Relaxed crystal structures

LaCoSn2 (Cmcm), relaxed in r2SCAN+rVV10:
{"group": "Cmcm", "cell": {"a": 4.511, "b": 18.102, "c": 4.533}, "sites": [["La", "4c", 0, 0.1115, 0.25], ["Co", "4c", 0, 0.3173, 0.25], ["Sn", "4c", 0, 0.4518, 0.25], ["Sn", "4c", 0, 0.7495, 0.25]]}

NaCoS2 (P-3m1), relaxed in PBE:
{"group": "P-3m1", "cell": {"a": 3.454, "c": 6.369}, "sites": [["Co", "1a", 0, 0, 0], ["Na", "1b", 0, 0, 0.5], ["S", "2d", "1/3", "2/3", 0.1776]]}

KCoS2 (R-3m), relaxed in r2SCAN+rVV10:
{"group": "R-3m", "cell": {"a": 3.484, "c": 20.599}, "sites": [["Co", "3a", 0, 0, 0], ["K", "3b", 0, 0, 0.5], ["S", "6c", 0, 0, 0.2787]]}

RbCoS2 (R-3m), relaxed in r2SCAN+rVV10:
{"group": "R-3m", "cell": {"a": 3.511, "c": 21.452}, "sites": [["Co", "3a", 0, 0, 0], ["Rb", "3b", 0, 0, 0.5], ["S", "6c", 0, 0, 0.2814]]}

KCoS2 (P4/nmm), relaxed in PBE:
{"group": "P4/nmm", "origin": 2, "cell": {"a": 4.388, "c": 9.333}, "sites": [["K", "2c", 0.25, 0.25, 0.1818], ["Co", "2c", 0.25, 0.25, 0.5955], ["S", "2c", 0.25, 0.25, 0.8224], ["S", "2b", 0.75, 0.25, 0.5]]}

TlCoS2 (R-3m), relaxed in r2SCAN+rVV10:
{"group": "R-3m", "cell": {"a": 3.425, "c": 21.685}, "sites": [["Co", "3a", 0, 0, 0], ["Tl", "3b", 0, 0, 0.5], ["S", "6c", 0, 0, 0.2813]]}

AgCoS2 (R3m), relaxed in r2SCAN+rVV10:
{"group": "R3m", "cell": {"a": 3.347, "c": 19.976}, "sites": [["Co", "3a", 0, 0, 0], ["Ag", "3a", 0, 0, 0.1559], ["S", "3a", 0, 0, 0.2766], ["S", "3a", 0, 0, 0.7268]]}

TlCoS2 (R-3m), relaxed in r2SCAN+rVV10:
{"group": "R-3m", "cell": {"a": 3.355, "c": 24.241}, "sites": [["Tl", "3a", 0, 0, 0], ["Co", "3b", 0, 0, 0.5], ["S", "6c", 0, 0, 0.1202]]}

KCoS2 (P-3m1), relaxed in r2SCAN+rVV10:
{"group": "P-3m1", "cell": {"a": 3.467, "c": 6.984}, "sites": [["Co", "1a", 0, 0, 0], ["K", "1b", 0, 0, 0.5], ["S", "2d", "1/3", "2/3", 0.1627]]}

KCoS2 (P63/mmc), relaxed in r2SCAN+rVV10:
{"group": "P6_3/mmc", "cell": {"a": 3.48, "c": 13.755}, "sites": [["Co", "2a", 0, 0, 0], ["K", "2d", "1/3", "2/3", 0.75], ["S", "4f", "1/3", "2/3", 0.0819]]}

RbCoS2 (C2/c), relaxed in r2SCAN+rVV10:
{"group": "C2/c", "cell": {"a": 7.078, "b": 11.504, "c": 5.317, "beta": 112.06}, "sites": [["Rb", "4e", 0, 0.3572, 0.25], ["Co", "4e", 0, 0.9987, 0.25], ["S", "8f", 0.1871, 0.106, 0.0954]]}
